Relaxed structures from a DFT study of an O vacancy near the interface of amorphous Al2O3 on amorphous In3GaZn2O8

They can include metastable forms and reference structures, such as a clean host or a free molecule. Learned potentials proposed many of the starting structures, and made any amorphous part.

A periodic cell (Al52Ga10In30O157Zn20, charge +1, net moment 1 μB), relaxed in r2SCAN:
269
Lattice="11 0 0 0 11 0 0 0 26.1985" pbc="T T T"
O 0.344 10.18 0.121
In 8.223 3.539 0.275
O 7.463 9.485 0.28
In 2.538 3.77 0.625
Zn 3.539 0.384 0.714
O 5.502 7.164 0.671
Zn 6.817 0.242 0.836
O 9.13 5.222 0.974
O 5.927 3.2 1.15
Ga 5.7 5.266 1.063
In 3.392 7.454 1.092
O 1.287 7.876 1.135
In 9.332 9.21 1.139
In 10.895 6.286 1.23
Zn 10.859 2.344 1.442
O 3.814 5.249 1.48
O 3.315 9.689 1.598
O 9.021 2.297 1.708
Zn 1.369 9.82 1.9
O 3.4 1.971 1.956
O 1.196 3.471 2.385
O 9.354 7.548 2.44
O 5.806 0.13 2.528
O 0.781 0.747 2.462
O 8.836 10.588 2.632
Zn 8.445 5.671 2.719
O 6.48 5.633 2.798
In 5.371 2.206 2.854
Ga 2.024 1.929 3.188
O 0.483 6.301 3.305
O 3.712 7.412 3.262
In 4.527 9.457 3.297
Zn 4.191 5.307 3.49
Ga 10.352 0.069 3.56
Zn 8.836 2.704 3.563
O 0.264 9.435 3.594
O 7.144 1.936 4.026
O 9.413 4.482 4.034
O 6.338 8.827 4.044
Ga 10.33 7.706 4.068
In 7.343 10.663 4.242
O 4.774 3.61 4.302
In 0.61 4.393 4.277
Zn 2.101 7.05 4.255
O 10.044 1.497 4.62
In 6.638 6.887 4.646
O 3.287 10.42 4.671
O 2.617 5.245 4.76
O 1.844 2.462 4.911
O 8.808 7.201 5.159
Zn 1.583 9.589 5.158
O 0.716 7.795 5.483
In 6.349 2.829 5.739
O 6.982 5.024 5.732
O 8.975 10.082 5.675
O 6.342 0.327 6.012
Zn 4.316 0.297 6.053
In 3.215 3.819 6.096
In 9.068 4.972 6.129
O 5.18 6.932 6.223
O 0.177 4.795 6.292
In 9.275 0.996 6.539
Zn 1.323 1.486 6.574
O 4.502 2.203 6.557
O 8.209 2.905 6.773
O 1.259 10.54 6.781
Zn 0.584 6.533 7.038
In 8.877 8.424 7.041
Zn 5.934 5.467 7.324
In 4.159 8.137 7.458
O 10.758 1.837 7.592
O 2.181 2.873 7.7
O 9.576 6.474 7.681
O 4.319 10.207 7.739
O 1.994 7.721 7.917
O 4.28 4.692 8.048
In 6.458 10.751 8.079
O 7.128 8.684 8.156
Ga 1.076 9.419 8.184
O 8.413 0.479 8.408
In 4.033 2.553 8.68
O 10.301 9.06 8.711
O 6.003 1.752 8.843
In 7.835 2.798 8.882
O 6.934 4.854 8.921
In 0.453 3.033 9.094
Zn 8.741 5.632 9.258
O 4.503 8.046 9.53
O 9.53 3.87 9.672
Zn 2.325 7.483 9.914
O 1.839 9.657 9.858
O 3.239 1.118 10.008
In 3.968 10.155 9.979
In 4.948 5.175 10.088
In 9.292 0.102 10.227
In 6.669 8.276 10.228
Ga 10.249 8.04 10.33
O 6.096 10.367 10.266
O 1.9 3.706 10.398
O 8.591 7.198 10.445
O 10.849 1.407 10.454
Zn 1.466 0.436 10.677
O 4.697 3.216 10.699
O 0.6 6.886 10.667
Zn 6.003 1.586 10.902
O 7.984 1.704 10.859
O 3.271 6.241 11.084
O 6.101 6.424 11.276
O 9.916 9.512 11.495
Ga 3.066 2.676 11.555
In 9.326 2.922 11.845
In 1.506 5.25 11.873
O 3.746 9.536 12.056
Zn 7.975 6.286 12.152
O 2.116 1.241 12.337
In 4.523 7.458 12.302
O 10.88 4.034 12.452
O 6.305 8.647 12.54
O 8.011 4.451 12.602
O 5.286 1.272 12.682
Zn 5.492 10.388 12.815
O 2.935 3.986 12.862
O 10.022 1.382 13.3
Ga 9.937 8.951 13.286
O 8.706 7.557 13.469
Ga 0.847 1.421 13.614
O 0.627 8.342 13.721
In 2.446 9.459 13.657
O 3.428 7.533 14.002
O 0.992 5.617 14.092
Ga 5.874 2.089 14.192
O 5.698 3.929 14.243
Al 10.976 4.215 14.185
Al 7.557 4.193 14.289
Zn 3.85 4.493 14.363
O 7.688 2.393 14.496
In 7.136 8.491 14.533
O 1.276 10.918 14.586
O 6.31 10.407 14.655
O 0.905 2.846 14.766
O 9.39 9.906 14.798
O 9.447 4.489 15.04
Al 0.753 7.075 14.96
In 9.146 1.069 15.218
O 7.285 5.703 15.339
O 3.057 9.389 15.725
Al 3.64 7.64 15.849
O 5.219 1.571 15.904
O 4.033 5.765 15.893
O 10.201 7.244 15.851
O 5.616 7.678 15.905
Al 8.963 5.966 15.961
O 1.919 6.913 16.244
Al 6.117 0.059 16.258
O 2.975 3.526 16.293
Al 9.747 8.949 16.292
Al 1.797 10.513 16.273
Al 5.761 5.844 16.363
Al 1.202 2.639 16.53
O 8.064 8.453 16.602
O 10.361 2.054 16.73
Al 2.354 5.199 16.676
O 7.796 0.387 16.778
O 2.029 1.132 16.881
Al 4.511 2.866 16.94
O 0.253 9.719 16.938
O 0.605 4.325 17.05
O 5.712 4.178 17.213
Al 9.745 3.586 17.409
O 5.474 9.855 17.376
O 8.858 5.167 17.539
Al 6.515 8.284 17.461
O 8.007 2.886 17.832
O 6.591 6.417 17.95
O 3.852 7.761 17.852
Al 7.234 4.46 18.113
O 2.554 10.252 18.222
Al 7.877 1.226 18.33
Al 4.063 9.419 18.325
O 4.163 2.023 18.431
O 2.512 5.318 18.435
Al 2.495 1.133 18.704
Al 0.793 9.63 18.675
O 1.387 2.588 18.789
Al 2.671 6.984 18.908
Al 1.067 4.394 19.067
O 6.431 0.619 19.177
O 10.148 3.513 19.218
O 1.282 8.007 19.154
O 6.794 8.578 19.224
O 10.112 9.11 19.284
O 9.279 0.896 19.369
Al 10.84 1.868 19.524
O 10.994 5.764 19.486
O 0.75 0.23 19.554
Al 7.173 6.848 19.667
Al 5.014 1.56 19.935
O 7.456 4.756 19.875
Al 10.622 7.458 19.916
Al 9.388 5.063 20
O 8.876 6.835 20.05
O 4.495 9.4 20.126
Al 6.339 10.023 20.274
Al 9.424 10.369 20.263
O 3.305 0.901 20.398
O 3.386 6.824 20.513
O 5.881 6.436 20.837
O 5.827 2.881 20.921
O 1.801 4.335 20.873
O 7.921 10.221 21.085
O 0.385 1.937 21.272
Al 6.06 4.691 21.273
Al 4.769 7.804 21.256
O 5.513 0.396 21.403
Al 0.903 0.223 21.455
O 2.022 9.851 21.544
Al 3.737 10.498 21.484
Al 2.899 5.531 21.593
O 0.103 7.457 21.634
O 9.726 4.708 21.73
O 10.363 10.431 21.733
O 6.108 8.792 21.959
Al 1.336 3.129 22.071
Al 6.362 1.756 22.241
O 4.319 4.626 22.177
Al 1.659 8.183 22.375
Al 0.109 5.8 22.562
O 3.59 8.312 22.564
Al 7.506 9.52 22.643
O 8.058 2.177 22.679
O 7.101 4.823 22.798
O 1.89 6.35 22.777
Al 8.652 3.906 22.883
O 2.746 2.448 22.953
O 0.664 4.102 23.324
O 3.912 10.925 23.316
O 0.976 0.462 23.428
Al 10.388 9.983 23.411
Al 4.083 3.466 23.498
O 8.933 8.863 23.464
O 6.979 10.982 23.636
O 5.514 2.417 23.673
O 0.694 8.834 23.849
Al 2.609 0.932 23.867
O 10.128 6.013 24.018
O 4.954 6.42 24.1
Al 8.28 1.217 24.204
Al 6.502 5.741 24.218
Al 4.069 7.877 24.189
Al 5.329 10.747 24.365
O 9.738 0.294 24.511
O 9.213 3.582 24.537
Al 9.231 7.4 24.478
O 5.309 9.053 24.829
Al 10.918 4.092 24.902
O 7.519 7.083 24.857
Al 0.44 0.718 25.265
O 3.947 3.432 25.287
O 2.742 8.03 25.316
O 2.272 0.86 25.555
O 7.384 1.773 25.626
Al 5.619 2.607 25.583
O 6.492 4.587 25.56
Al 0.983 8.536 25.608
O 0.235 2.436 25.74
O 5.135 0.762 25.818
Al 6.481 8.182 25.842
O 10.179 7.888 25.889
O 0.931 4.965 26.111

A periodic cell (Al52Ga10In30O157Zn20, charge +1, net moment 1 μB), relaxed in r2SCAN:
269
Lattice="11 0 0 0 11 0 0 0 26.1985" pbc="T T T"
O 0.224 10.098 0.154
O 7.453 9.507 0.255
In 8.191 3.518 0.356
Zn 6.808 0.28 0.733
Zn 3.537 0.383 0.673
In 2.546 3.774 0.74
O 5.464 7.221 0.694
O 9.03 5.223 1.009
Ga 5.677 5.322 1.07
In 3.359 7.489 1.128
O 1.231 7.83 1.123
In 9.316 9.156 1.069
O 5.922 3.257 1.169
In 10.839 6.224 1.21
Zn 10.959 2.318 1.536
O 3.8 5.304 1.538
O 3.266 9.699 1.575
O 9.099 2.249 1.716
O 3.378 1.967 1.899
Zn 1.329 9.743 1.924
O 5.797 0.17 2.427
O 1.259 3.421 2.434
O 9.29 7.517 2.394
O 0.822 0.686 2.493
O 8.793 10.523 2.616
In 5.283 2.244 2.84
Zn 8.368 5.646 2.765
O 6.401 5.712 2.841
O 0.452 6.272 3.281
O 3.633 7.554 3.323
In 4.41 9.613 3.318
Ga 2.235 1.599 3.359
Ga 10.323 0.068 3.464
Zn 8.84 2.703 3.558
Zn 4.188 5.36 3.551
O 0.172 9.373 3.576
O 7.072 2.023 3.94
O 9.409 4.475 4.024
Ga 10.247 7.618 4.023
In 7.246 10.803 4.051
In 0.657 4.358 4.247
O 6.176 8.994 4.228
O 3.34 0.201 4.255
O 4.73 3.618 4.346
Zn 2.034 7.102 4.289
O 9.916 1.395 4.618
In 6.606 6.979 4.669
O 2.622 5.3 4.809
O 1.797 2.488 4.916
O 8.727 7.221 5.148
O 0.582 7.677 5.501
Zn 0.568 9.627 5.526
O 6.981 5.004 5.7
In 6.385 2.788 5.759
O 9.666 9.916 5.977
O 7.065 0.426 6.065
In 3.255 3.783 6.069
In 9.065 4.92 6.12
Zn 3.719 0.292 6.153
O 5.183 6.878 6.229
O 0.174 4.712 6.274
Zn 1.222 1.558 6.519
O 4.531 2.073 6.537
In 9.167 0.916 6.569
O 8.247 2.951 6.818
O 1.685 10.525 6.79
Zn 0.611 6.429 7.05
In 8.963 8.333 7.131
Zn 5.978 5.412 7.31
In 4.175 8.107 7.433
O 10.747 1.67 7.638
O 4.444 10.188 7.579
O 2.19 2.85 7.686
O 9.6 6.385 7.69
O 2.029 7.681 7.902
O 4.325 4.633 8.027
In 6.502 10.752 8.037
O 7.179 8.673 8.145
Ga 1.183 9.41 8.213
O 8.434 0.47 8.531
In 4.056 2.524 8.659
O 10.431 8.999 8.741
O 6.028 1.738 8.835
In 7.87 2.769 8.913
O 6.957 4.835 8.946
In 0.465 2.967 9.093
Zn 8.769 5.598 9.293
O 4.531 8.063 9.498
O 9.565 3.839 9.701
Zn 2.381 7.443 9.906
O 1.92 9.626 9.886
O 3.261 1.072 9.951
In 4.028 10.139 9.988
In 4.999 5.142 10.084
In 6.713 8.271 10.213
O 6.133 10.354 10.242
In 9.299 0.122 10.34
O 1.893 3.69 10.408
O 8.651 7.196 10.447
Ga 10.319 8.036 10.369
O 10.892 1.389 10.496
Zn 1.512 0.418 10.678
O 4.703 3.188 10.692
O 0.665 6.878 10.709
Zn 6.014 1.57 10.901
O 7.988 1.732 10.927
O 3.331 6.212 11.074
O 6.142 6.429 11.256
O 9.957 9.502 11.53
Ga 3.077 2.694 11.559
In 9.34 2.953 11.888
In 1.528 5.246 11.894
O 3.788 9.523 12.06
Zn 8.003 6.31 12.165
O 2.161 1.244 12.33
In 4.564 7.441 12.307
O 10.881 4.074 12.505
O 6.343 8.643 12.541
O 8.041 4.485 12.649
O 5.306 1.26 12.684
Zn 5.511 10.377 12.837
O 2.96 3.997 12.865
O 10.046 1.372 13.293
Ga 9.965 8.947 13.32
O 8.733 7.555 13.496
Ga 0.876 1.419 13.603
In 2.472 9.443 13.649
O 0.652 8.328 13.733
O 3.455 7.527 13.997
O 1.034 5.612 14.146
Ga 5.896 2.083 14.189
O 5.707 3.924 14.246
Al 0.002 4.223 14.243
Al 7.553 4.198 14.318
Zn 3.852 4.474 14.393
O 7.713 2.398 14.489
In 7.158 8.497 14.546
O 1.302 10.909 14.563
O 6.328 10.41 14.662
O 0.931 2.832 14.764
O 9.4 9.907 14.817
Al 0.771 7.081 14.99
O 9.478 4.471 15.145
In 9.172 1.071 15.219
O 7.299 5.705 15.359
O 3.089 9.396 15.713
O 5.239 1.578 15.903
O 4.043 5.779 15.897
O 10.22 7.256 15.874
Al 3.659 7.648 15.852
O 5.629 7.688 15.903
Al 8.963 5.999 16.003
Al 6.131 0.066 16.265
O 3 3.541 16.277
O 1.941 6.943 16.266
Al 9.76 8.96 16.321
Al 1.826 10.52 16.258
Al 5.764 5.858 16.375
Al 1.227 2.645 16.537
O 8.078 8.436 16.613
O 10.383 2.057 16.722
Al 2.362 5.214 16.673
O 7.814 0.391 16.772
O 2.067 1.139 16.855
Al 4.527 2.875 16.935
O 0.28 9.734 16.918
O 0.629 4.347 17.003
O 5.717 4.191 17.209
Al 9.752 3.62 17.331
O 5.485 9.861 17.377
Al 6.519 8.29 17.471
O 8.864 5.204 17.584
O 8.015 2.913 17.785
O 3.867 7.767 17.862
O 6.582 6.433 17.956
Al 7.232 4.473 18.117
O 2.57 10.266 18.208
Al 7.881 1.258 18.31
Al 4.071 9.427 18.324
O 4.174 2.048 18.428
O 2.518 5.324 18.434
Al 2.512 1.15 18.688
O 1.4 2.606 18.741
Al 0.806 9.649 18.655
Al 2.671 6.994 18.911
O 6.431 0.658 19.15
O 10.171 3.532 19.146
Al 1.062 4.409 19.054
O 1.288 8.032 19.149
O 6.785 8.593 19.232
O 10.103 9.128 19.228
O 9.281 0.914 19.34
O 0 5.796 19.432
O 0.756 0.249 19.517
Al 10.841 1.886 19.478
Al 7.162 6.859 19.679
Al 5.024 1.605 19.943
O 7.439 4.78 19.871
Al 9.388 5.077 19.915
Al 10.613 7.479 19.883
O 8.873 6.851 20.021
O 4.487 9.424 20.125
Al 9.406 10.378 20.221
Al 6.325 10.06 20.257
O 3.296 0.943 20.385
O 3.363 6.838 20.53
O 5.816 2.919 20.942
O 1.77 4.352 20.882
O 5.869 6.463 20.857
O 7.908 10.251 21.057
O 0.38 1.948 21.23
Al 6.062 4.713 21.299
Al 4.752 7.829 21.277
Al 0.887 0.234 21.418
O 5.515 0.442 21.375
O 2.02 9.872 21.523
Al 3.732 10.546 21.452
O 9.774 4.673 21.615
Al 2.862 5.551 21.616
O 0.075 7.487 21.605
O 10.352 10.427 21.685
O 6.075 8.849 21.982
Al 1.283 3.147 22.071
O 4.283 4.656 22.215
Al 6.393 1.788 22.273
Al 1.629 8.198 22.359
Al 0.027 5.809 22.504
O 3.545 8.298 22.577
Al 7.472 9.62 22.639
O 8.064 2.334 22.669
O 7.103 4.907 22.817
O 1.802 6.345 22.786
O 2.68 2.469 22.994
Al 8.735 4.126 22.95
O 0.576 4.093 23.345
O 3.904 10.96 23.266
O 0.926 0.46 23.385
Al 10.352 10.015 23.372
Al 4.033 3.482 23.522
O 8.883 8.92 23.454
O 6.962 0.119 23.581
O 5.486 2.471 23.68
Al 2.561 0.902 23.834
O 9.738 5.936 23.753
O 0.651 8.849 23.835
O 4.905 6.461 24.15
Al 8.391 1.463 24.207
Al 6.453 5.782 24.231
Al 4.034 7.926 24.208
Al 5.323 10.821 24.319
Al 9.13 7.408 24.398
O 9.72 0.328 24.496
O 9.246 3.413 24.582
O 5.268 9.128 24.828
O 7.446 7.136 24.868
Al 10.984 3.832 24.959
Al 0.421 0.606 25.278
O 3.898 3.45 25.323
O 2.701 8.036 25.331
O 2.241 0.634 25.504
O 7.365 1.816 25.635
Al 5.596 2.668 25.577
O 6.468 4.616 25.564
Al 0.936 8.483 25.588
O 5.114 0.814 25.785
O 0.313 2.296 25.807
O 10.165 7.762 25.798
Al 6.424 8.233 25.837
O 0.859 4.872 26.118

A periodic cell (Al52Ga10In30O157Zn20), relaxed in r2SCAN:
269
Lattice="11 0 0 0 11 0 0 0 26.1985" pbc="T T T"
O 0.317 10.097 0.195
O 7.551 9.491 0.262
In 8.219 3.521 0.415
O 5.517 7.18 0.648
Zn 3.592 0.314 0.694
Zn 6.924 0.273 0.719
In 2.554 3.676 0.723
O 9.095 5.228 1.021
Ga 5.731 5.289 1.058
In 9.417 9.212 1.117
O 5.982 3.192 1.155
In 3.427 7.44 1.165
O 1.313 7.812 1.162
In 10.906 6.228 1.296
O 3.832 5.231 1.452
Zn 0.027 2.143 1.646
O 3.321 9.645 1.64
O 9.159 2.199 1.667
O 3.411 1.923 1.862
Zn 1.38 9.72 2.021
O 5.945 0.071 2.401
O 9.387 7.564 2.397
O 1.312 3.367 2.49
O 0.893 0.611 2.665
O 8.981 10.527 2.695
In 5.364 2.083 2.79
O 6.506 5.617 2.772
Zn 8.465 5.691 2.804
O 4.072 7.375 3.25
In 4.523 9.614 3.326
Ga 2.302 1.649 3.402
Zn 4.119 5.119 3.409
O 0.426 6.259 3.382
Zn 8.937 2.611 3.519
O 0.379 9.274 3.721
Ga 10.42 10.89 3.809
O 7.181 1.949 3.935
O 9.403 4.402 4.03
Ga 10.299 7.606 4.071
O 3.586 0.335 4.217
O 4.716 3.473 4.199
In 7.379 10.714 4.174
In 0.658 4.385 4.276
O 6.214 8.975 4.289
In 6.408 6.906 4.538
O 10.115 1.481 4.661
O 2.683 5.301 4.807
Zn 3.037 7.203 4.881
O 1.833 2.498 4.985
O 8.55 7.06 4.97
Zn 1.525 9.021 5.375
O 9.016 10.161 5.544
In 6.356 2.876 5.628
O 6.824 5.005 5.709
O 10.891 7.929 5.873
Zn 4.363 0.505 5.98
O 6.422 0.496 5.99
In 8.963 4.983 6.044
O 4.954 6.9 6.126
In 3.123 3.833 6.171
O 0.125 4.742 6.3
In 9.219 1.054 6.523
Zn 1.303 1.389 6.538
O 4.56 2.37 6.619
O 1.35 10.425 6.693
O 8.202 2.955 6.765
In 8.935 8.364 6.796
Zn 0.415 6.456 7.098
In 3.813 8.296 7.187
Zn 5.773 5.481 7.275
O 9.38 6.39 7.644
O 4.31 10.325 7.585
O 10.791 1.55 7.698
O 2.132 2.781 7.733
O 7.169 8.69 7.89
O 1.716 7.697 7.964
In 6.435 10.734 7.992
O 4.132 4.727 8.071
Ga 0.915 9.458 8.177
O 8.333 0.553 8.38
In 4.001 2.543 8.702
O 10.162 9.168 8.774
O 5.934 1.694 8.934
In 7.74 2.78 8.859
O 6.801 4.839 8.887
In 0.398 2.967 9.075
Zn 8.633 5.575 9.231
O 4.371 8.031 9.219
O 9.463 3.822 9.636
In 6.572 8.129 9.841
O 1.806 9.69 9.802
Zn 2.234 7.521 9.871
In 3.957 10.127 9.881
O 3.246 1.09 10.017
In 4.803 5.218 10.045
In 9.292 0.087 10.14
O 6.086 10.159 10.142
Ga 10.142 8.058 10.33
O 1.829 3.739 10.381
O 8.499 7.187 10.38
O 10.825 1.395 10.507
Zn 1.474 0.445 10.675
O 4.629 3.264 10.717
O 0.504 6.922 10.681
Zn 5.96 1.677 10.942
O 7.948 1.678 10.864
O 3.198 6.327 11.065
O 6.011 6.509 11.139
O 9.845 9.523 11.503
Ga 2.992 2.751 11.558
In 9.274 2.919 11.832
In 1.426 5.307 11.849
O 3.724 9.539 11.995
Zn 7.876 6.377 12.127
O 2.103 1.294 12.333
In 4.494 7.488 12.301
O 10.84 4.02 12.428
O 7.962 4.516 12.573
O 5.304 1.234 12.688
O 6.236 8.583 12.698
O 2.899 4.083 12.841
Zn 5.518 10.354 12.803
O 10.01 1.406 13.319
Ga 9.915 8.966 13.284
O 8.697 7.566 13.477
Ga 0.83 1.447 13.608
In 2.454 9.484 13.645
O 0.62 8.394 13.727
O 0.914 5.667 14.03
O 3.394 7.55 14.005
Ga 5.882 2.061 14.204
O 5.671 3.908 14.225
Al 10.95 4.232 14.155
Al 7.525 4.219 14.261
Zn 3.834 4.495 14.366
O 7.689 2.42 14.474
In 7.138 8.522 14.582
O 1.31 10.961 14.584
O 0.924 2.891 14.74
O 6.346 10.474 14.676
O 9.392 9.921 14.811
Al 0.747 7.104 14.942
O 9.432 4.503 15.023
In 9.131 1.083 15.218
O 7.267 5.715 15.335
O 3.063 9.407 15.725
O 10.198 7.263 15.848
O 5.229 1.588 15.929
O 4.036 5.785 15.896
Al 8.957 5.981 15.939
Al 3.631 7.655 15.851
O 5.609 7.699 15.941
O 1.911 6.913 16.225
Al 6.132 0.081 16.293
O 2.992 3.547 16.287
Al 9.758 8.967 16.303
Al 1.813 10.542 16.275
Al 5.759 5.871 16.379
Al 1.212 2.663 16.5
O 8.071 8.475 16.625
O 10.375 2.08 16.7
Al 2.36 5.216 16.694
O 7.816 0.41 16.796
O 2.041 1.165 16.888
O 0.272 9.739 16.939
Al 4.526 2.891 16.952
O 0.629 4.338 17.041
O 5.723 4.202 17.216
Al 9.76 3.606 17.392
O 5.481 9.867 17.397
O 8.87 5.188 17.523
Al 6.522 8.295 17.487
O 8.022 2.912 17.829
O 3.839 7.772 17.87
O 6.603 6.431 17.965
Al 7.249 4.487 18.113
O 2.571 10.284 18.224
Al 7.897 1.256 18.343
Al 4.067 9.429 18.342
O 4.188 2.066 18.454
O 2.525 5.331 18.454
Al 2.524 1.169 18.714
Al 0.812 9.651 18.678
O 1.412 2.61 18.823
Al 2.684 6.992 18.953
Al 1.078 4.407 19.085
O 6.447 0.645 19.163
O 10.174 3.531 19.19
O 1.304 8.034 19.172
O 6.801 8.583 19.245
O 10.125 9.124 19.274
O 9.303 0.921 19.371
O 0.009 5.794 19.45
Al 10.861 1.89 19.542
O 0.76 0.243 19.566
Al 7.186 6.852 19.693
O 7.479 4.785 19.874
Al 10.637 7.476 19.92
Al 5.053 1.598 19.965
Al 9.411 5.075 19.974
O 8.895 6.848 20.062
O 4.503 9.406 20.14
Al 6.349 10.044 20.28
Al 9.446 10.387 20.258
O 3.325 0.931 20.401
O 3.388 6.828 20.562
O 1.78 4.365 20.928
O 5.896 6.442 20.868
O 5.881 2.893 20.963
O 7.939 10.244 21.069
O 0.396 1.946 21.287
Al 6.104 4.691 21.321
Al 4.787 7.813 21.305
O 5.543 0.422 21.383
Al 0.916 0.228 21.466
O 2.05 9.864 21.549
Al 3.763 10.532 21.468
O 0.124 7.468 21.638
O 9.832 4.664 21.654
Al 2.901 5.542 21.657
O 10.377 10.428 21.734
O 6.123 8.833 21.98
Al 1.314 3.143 22.114
O 4.324 4.623 22.213
Al 6.467 1.741 22.3
Al 1.674 8.195 22.399
Al 0.082 5.796 22.553
O 3.588 8.3 22.602
O 8.132 2.333 22.689
Al 7.517 9.605 22.655
O 7.155 4.897 22.831
O 1.852 6.341 22.834
O 2.728 2.451 22.995
Al 8.792 4.133 22.994
O 3.954 10.94 23.279
O 0.982 0.46 23.412
O 0.625 4.082 23.406
Al 10.392 10.004 23.42
Al 4.091 3.45 23.524
O 8.927 8.909 23.484
O 6.999 0.112 23.564
O 5.542 2.442 23.683
Al 2.622 0.89 23.849
O 9.772 5.916 23.785
O 0.707 8.849 23.87
O 4.955 6.446 24.094
Al 8.508 1.524 24.246
Al 6.502 5.777 24.244
Al 4.096 7.913 24.232
Al 5.38 10.802 24.328
Al 9.19 7.399 24.448
O 9.788 0.331 24.543
O 9.312 3.371 24.615
O 5.346 9.108 24.833
O 7.501 7.121 24.879
Al 0.039 3.816 25.03
Al 0.501 0.595 25.316
O 3.943 3.402 25.314
O 2.771 8.03 25.36
O 2.318 0.602 25.515
O 7.423 1.807 25.632
Al 5.644 2.624 25.583
O 6.514 4.6 25.566
Al 1.005 8.471 25.632
O 5.17 0.777 25.799
O 10.239 7.772 25.824
O 0.422 2.283 25.877
Al 6.504 8.226 25.861
O 0.908 4.87 26.168
